Relaxed structures: Fm-3m Co2MnSi(110) on Pm-3m ThTe(110)

1 cell of Co2MnSi(110) on 1 of ThTe(110), with [1-10] along [001]; the film is strained by −2.2% and −2.2% in the plane and +2.5% along its normal. The learned potential PET-MAD placed the film on the substrate, for up to three pairs of terminations. DFT then relaxed up to 6 Å on each side of the interface, with the rest of the substrate held and the rest of the film rigid, and the same atoms of each slab alone.

The interface (12 Co, 6 Mn, 6 Si, 5 Te and 5 Th atoms), relaxed in r2SCAN+rVV10:
34
Lattice="3.852 0 0 0 5.4475 0 0 0 38.4" pbc="T T F"
Te 1.916 2.73 7.391
Th 3.838 0.008 7.729
Th 3.847 2.727 10.207
Te 1.92 0.001 10.264
Th 0 0 12.944
Te 1.926 2.724 12.944
Te 1.926 5.447 15.646
Th 0.001 2.723 15.69
Te 1.927 2.722 18.239
Th 0.002 5.447 18.877
Mn 1.929 2.712 20.945
Co 0.003 1.303 21.342
Co 0.003 4.122 21.342
Si 1.929 5.437 21.328
Co 1.928 1.381 23.243
Si 0.002 2.713 23.242
Co 1.928 4.045 23.243
Mn 0.002 5.436 23.291
Si 1.93 5.436 25.225
Co 0.004 1.346 25.258
Mn 1.931 2.712 25.25
Co 0.004 4.079 25.258
Co 1.927 1.351 27.246
Si 0.001 2.712 27.246
Co 1.927 4.074 27.246
Mn 0.001 5.436 27.246
Co 0.001 1.351 29.265
Mn 1.927 2.712 29.265
Co 0.001 4.074 29.265
Si 1.927 5.436 29.265
Co 1.927 1.351 31.284
Si 0.001 2.712 31.284
Co 1.927 4.074 31.284
Mn 0.001 5.436 31.284

The strained slab of Fm-3m Co2MnSi(110) alone (12 Co, 6 Mn and 6 Si atoms), relaxed in r2SCAN+rVV10:
24
Lattice="3.852 0 0 0 5.4475 0 0 0 24" pbc="T T F"
Mn 1.924 2.701 6.935
Co 3.85 1.267 7.042
Co 3.85 4.135 7.042
Si 1.924 5.425 7.109
Co 1.924 1.363 9.027
Si 3.85 2.701 8.984
Co 1.924 4.039 9.027
Mn 3.85 5.425 9.038
Co 3.85 1.334 11.018
Mn 1.924 2.701 11.022
Co 3.85 4.069 11.018
Si 1.924 5.425 11.009
Co 1.924 1.339 13.01
Si 3.85 2.701 13.01
Co 1.924 4.063 13.01
Mn 3.85 5.425 13.01
Co 3.85 1.339 15.029
Mn 1.924 2.701 15.029
Co 3.85 4.063 15.029
Si 1.924 5.425 15.029
Co 1.924 1.339 17.048
Si 3.85 2.701 17.048
Co 1.924 4.063 17.048
Mn 3.85 5.425 17.048
